Relaxed structures: P-6m2 LiPd(10-11) on I41/amd YVO4(100)

7 cells of LiPd(10-11) on 2 of YVO4(100), with [1-10-1] along [001]; the film is strained by −0.5% and −2.6% in the plane and +1.7% along its normal. The learned potential PET-MAD placed the film on the substrate, for up to three pairs of terminations. DFT then relaxed up to 6 Å on each side of the interface, with the rest of the substrate held and the rest of the film rigid, and the same atoms of each slab alone.

The interface (42 Li, 96 O, 42 Pd, 24 V and 24 Y atoms), relaxed in r2SCAN+rVV10:
228
Lattice="6.2837 0 0 0 14.2078 0 0 0 46.08" pbc="T T F"
O 5.881 0.001 6.883
O 5.119 3.547 6.882
O 5.881 7.105 6.883
O 5.119 10.651 6.882
O 3.581 1.297 8.017
O 1.136 2.249 8.015
O 1.136 4.851 8.011
O 3.584 5.801 8.014
O 3.581 8.401 8.017
O 1.136 9.353 8.015
O 1.136 11.954 8.011
O 3.584 12.904 8.014
V 6.276 3.55 8.068
V 4.726 7.101 8.071
V 6.276 10.654 8.068
V 4.726 14.205 8.071
Y 3.182 3.549 8.207
Y 1.534 7.101 8.207
Y 3.182 10.652 8.207
Y 1.534 14.205 8.207
O 5.217 3.552 9.446
O 5.785 7.098 9.447
O 5.217 10.656 9.446
O 5.785 14.202 9.447
O 2.678 3.553 10.384
O 2.038 7.1 10.385
O 2.678 10.656 10.384
O 2.038 14.204 10.385
V 3.14 0 11.696
Y 6.272 -0.001 11.672
O 4.229 1.308 11.699
O 0.488 2.243 11.699
V 1.575 3.552 11.695
Y 4.727 3.552 11.67
O 0.484 4.859 11.7
O 4.228 5.795 11.704
V 3.14 7.104 11.696
Y 6.272 7.103 11.672
O 4.229 8.412 11.699
O 0.488 9.347 11.699
V 1.575 10.656 11.695
Y 4.727 10.656 11.67
O 0.484 11.963 11.7
O 4.228 12.899 11.704
O 2.048 0 13
O 2.665 3.552 13
O 2.048 7.104 13
O 2.665 10.656 13
O 5.807 0 13.925
O 5.189 3.552 13.925
O 5.807 7.104 13.925
O 5.189 10.656 13.925
Y 1.571 0 15.239
V 4.713 0 15.239
O 3.619 1.313 15.239
O 1.094 2.239 15.239
V 0 3.552 15.239
Y 3.142 3.552 15.239
O 1.094 4.865 15.239
O 3.619 5.79 15.239
Y 1.571 7.104 15.239
V 4.713 7.104 15.239
O 3.619 8.417 15.239
O 1.094 9.342 15.239
V 0 10.656 15.239
Y 3.142 10.656 15.239
O 1.094 11.969 15.239
O 3.619 12.894 15.239
O 5.807 0 16.552
O 5.189 3.552 16.552
O 5.807 7.104 16.552
O 5.189 10.656 16.552
O 2.048 0 17.477
O 2.665 3.552 17.477
O 2.048 7.104 17.477
O 2.665 10.656 17.477
Y 0 0 18.791
V 3.142 0 18.791
O 4.236 1.313 18.791
O 0.477 2.239 18.791
V 1.571 3.552 18.791
Y 4.713 3.552 18.791
O 0.477 4.865 18.791
O 4.236 5.79 18.791
Y 0 7.104 18.791
V 3.142 7.104 18.791
O 4.236 8.417 18.791
O 0.477 9.342 18.791
V 1.571 10.656 18.791
Y 4.713 10.656 18.791
O 0.477 11.969 18.791
O 4.236 12.894 18.791
O 2.048 0 20.104
O 2.665 3.552 20.104
O 2.048 7.104 20.104
O 2.665 10.656 20.104
O 5.807 0 21.029
O 5.189 3.552 21.029
O 5.807 7.104 21.029
O 5.189 10.656 21.029
Y 1.547 0.008 22.305
V 4.696 0.012 22.329
O 3.599 1.309 22.278
O 1.099 2.25 22.278
V 0.004 3.546 22.336
Y 3.146 3.546 22.316
Y 1.575 7.116 22.327
V 4.717 7.117 22.342
O 3.611 8.41 22.298
O 1.103 9.351 22.3
Y 3.141 10.649 22.327
V 6.279 10.643 22.339
O 1.088 4.869 22.396
O 3.635 5.792 22.399
O 1.075 11.967 22.402
O 3.613 12.896 22.383
O 5.756 0.102 23.665
O 5.214 3.455 23.67
O 5.807 7.206 23.664
O 5.186 10.556 23.654
O 1.966 0.229 24.529
O 2.686 3.317 24.551
O 2.032 7.306 24.591
O 2.704 10.456 24.589
O 4.298 5.797 25.599
O 0.402 11.957 25.627
O 4.211 12.874 25.601
V 3.156 14.199 25.738
V 1.54 3.49 25.82
O 0.468 4.825 25.751
V 3.188 7.067 25.835
V 1.475 10.646 25.784
Y 4.628 10.676 25.849
Y 4.65 3.565 25.85
Y 0.057 7.058 25.869
Y 0.029 14.177 25.883
O 0.351 9.361 26.114
O 4.281 1.258 26.2
O 0.387 2.248 26.291
O 4.26 8.368 26.327
O 2.615 3.733 27.127
O 2.147 6.669 27.136
O 2.145 13.972 27.087
O 2.373 10.865 27.23
Li 1.613 5.044 28.093
Li 4.188 0.718 28.202
Li 5.053 8.667 28.21
Li 2.521 12.531 28.226
Li 0.029 2.542 28.31
Li 0.735 10.611 28.402
Li 3.345 6.769 28.617
Pd 5.412 5.14 28.899
Pd 6.199 13.278 28.914
Pd 3.65 3.104 28.959
Pd 0.749 7.308 29.017
Pd 4.628 11.136 28.963
Pd 1.804 0.986 29.063
Pd 2.706 9.257 29.084
Li 6.057 0.963 30.596
Li 1.605 2.985 30.609
Li 4.285 13.172 30.556
Li 3.433 4.978 30.668
Li 5.181 7.057 30.653
Li 0.666 9.096 30.688
Li 2.539 11.093 30.731
Pd 3.58 1.347 31.039
Pd 5.391 3.358 30.974
Pd 0.898 5.393 30.965
Pd 2.667 7.433 31.045
Pd 0.009 11.487 31.021
Pd 1.771 13.482 31.049
Pd 4.49 9.449 31.073
Li 1.615 1.192 32.74
Li 3.421 3.21 32.769
Li 5.223 5.224 32.765
Li 0.714 7.256 32.757
Li 2.53 9.31 32.784
Li 4.33 11.352 32.778
Li 6.1 13.371 32.763
Pd 5.366 1.594 33.1
Pd 0.877 3.618 33.089
Pd 2.668 5.634 33.089
Pd 4.467 7.66 33.124
Pd 6.262 9.702 33.129
Pd 1.769 11.733 33.123
Pd 3.571 13.766 33.104
Li 3.425 1.406 34.903
Li 5.22 3.435 34.903
Li 0.732 5.465 34.903
Li 2.527 7.495 34.903
Li 4.322 9.524 34.903
Li 6.118 11.554 34.903
Li 1.629 13.584 34.903
Pd 0.884 1.819 35.179
Pd 2.679 3.849 35.179
Pd 4.474 5.878 35.179
Pd 6.27 7.908 35.179
Pd 1.781 9.938 35.179
Pd 3.577 11.967 35.179
Pd 5.372 13.997 35.179
Li 5.261 1.61 37.014
Li 0.772 3.64 37.014
Li 2.568 5.669 37.014
Li 4.363 7.699 37.014
Li 6.159 9.729 37.014
Li 1.67 11.758 37.014
Li 3.466 13.788 37.014
Pd 0.897 0.029 37.255
Pd 2.693 2.058 37.255
Pd 4.488 4.088 37.255
Pd 0 6.118 37.255
Pd 1.795 8.147 37.255
Pd 3.59 10.177 37.255
Pd 5.386 12.207 37.255
Pd 2.745 0.228 39.251
Li 0.818 1.819 39.274
Pd 4.54 2.258 39.251
Li 2.613 3.849 39.274
Pd 0.052 4.288 39.251
Li 4.409 5.878 39.274
Pd 1.847 6.317 39.251
Li 6.204 7.908 39.274
Pd 3.642 8.347 39.251
Li 1.716 9.938 39.274
Pd 5.438 10.377 39.251
Li 3.511 11.967 39.274
Pd 0.949 12.406 39.251
Li 5.306 13.997 39.274

The strained slab of P-6m2 LiPd(10-11) alone (42 Li and 42 Pd atoms), relaxed in r2SCAN+rVV10:
84
Lattice="6.2837 0 0 0 14.2078 0 0 0 24" pbc="T T F"
Li 4.214 0.635 6.544
Li 6.009 2.665 6.543
Li 1.521 4.696 6.54
Li 3.316 6.725 6.548
Li 5.11 8.756 6.538
Li 0.622 10.784 6.547
Li 2.418 12.814 6.538
Pd 1.729 1.108 7.146
Pd 3.523 3.138 7.146
Pd 5.319 5.167 7.146
Pd 0.83 7.198 7.146
Pd 2.626 9.227 7.146
Pd 4.42 11.258 7.146
Pd 6.217 13.286 7.147
Li 6.074 0.947 8.807
Li 1.586 2.977 8.806
Li 3.381 5.005 8.807
Li 5.176 7.036 8.806
Li 0.687 9.065 8.807
Li 2.483 11.096 8.807
Li 4.278 13.125 8.806
Pd 3.569 1.325 9.148
Pd 5.364 3.354 9.148
Pd 0.876 5.384 9.148
Pd 2.671 7.414 9.148
Pd 4.466 9.444 9.148
Pd 6.261 11.473 9.149
Pd 1.774 13.503 9.148
Li 1.634 1.162 10.901
Li 3.429 3.191 10.901
Li 5.225 5.221 10.901
Li 0.736 7.25 10.901
Li 2.532 9.28 10.901
Li 4.327 11.31 10.901
Li 6.122 13.34 10.901
Pd 5.375 1.567 11.236
Pd 0.887 3.596 11.235
Pd 2.683 5.626 11.235
Pd 4.478 7.656 11.235
Pd 6.273 9.685 11.236
Pd 1.785 11.715 11.235
Pd 3.58 13.745 11.235
Li 3.45 1.383 13.024
Li 5.245 3.413 13.024
Li 0.757 5.443 13.024
Li 2.552 7.472 13.024
Li 4.347 9.502 13.024
Li 6.143 11.532 13.024
Li 1.654 13.561 13.024
Pd 0.909 1.797 13.301
Pd 2.704 3.826 13.301
Pd 4.5 5.856 13.301
Pd 0.011 7.886 13.301
Pd 1.807 9.915 13.301
Pd 3.602 11.945 13.301
Pd 5.397 13.975 13.301
Li 5.286 1.588 15.136
Li 0.798 3.617 15.136
Li 2.593 5.647 15.136
Li 4.388 7.677 15.136
Li 6.184 9.707 15.136
Li 1.695 11.736 15.136
Li 3.491 13.766 15.136
Pd 0.922 0.006 15.376
Pd 2.718 2.036 15.376
Pd 4.513 4.066 15.376
Pd 0.025 6.095 15.376
Pd 1.82 8.125 15.376
Pd 3.615 10.155 15.376
Pd 5.411 12.184 15.376
Pd 2.77 0.206 17.373
Li 0.843 1.797 17.396
Pd 4.565 2.236 17.373
Li 2.639 3.826 17.396
Pd 0.077 4.266 17.373
Li 4.434 5.856 17.396
Pd 1.872 6.295 17.373
Li 6.229 7.886 17.396
Pd 3.667 8.325 17.373
Li 1.741 9.915 17.396
Pd 5.463 10.354 17.373
Li 3.536 11.945 17.396
Pd 0.974 12.384 17.373
Li 5.332 13.975 17.396
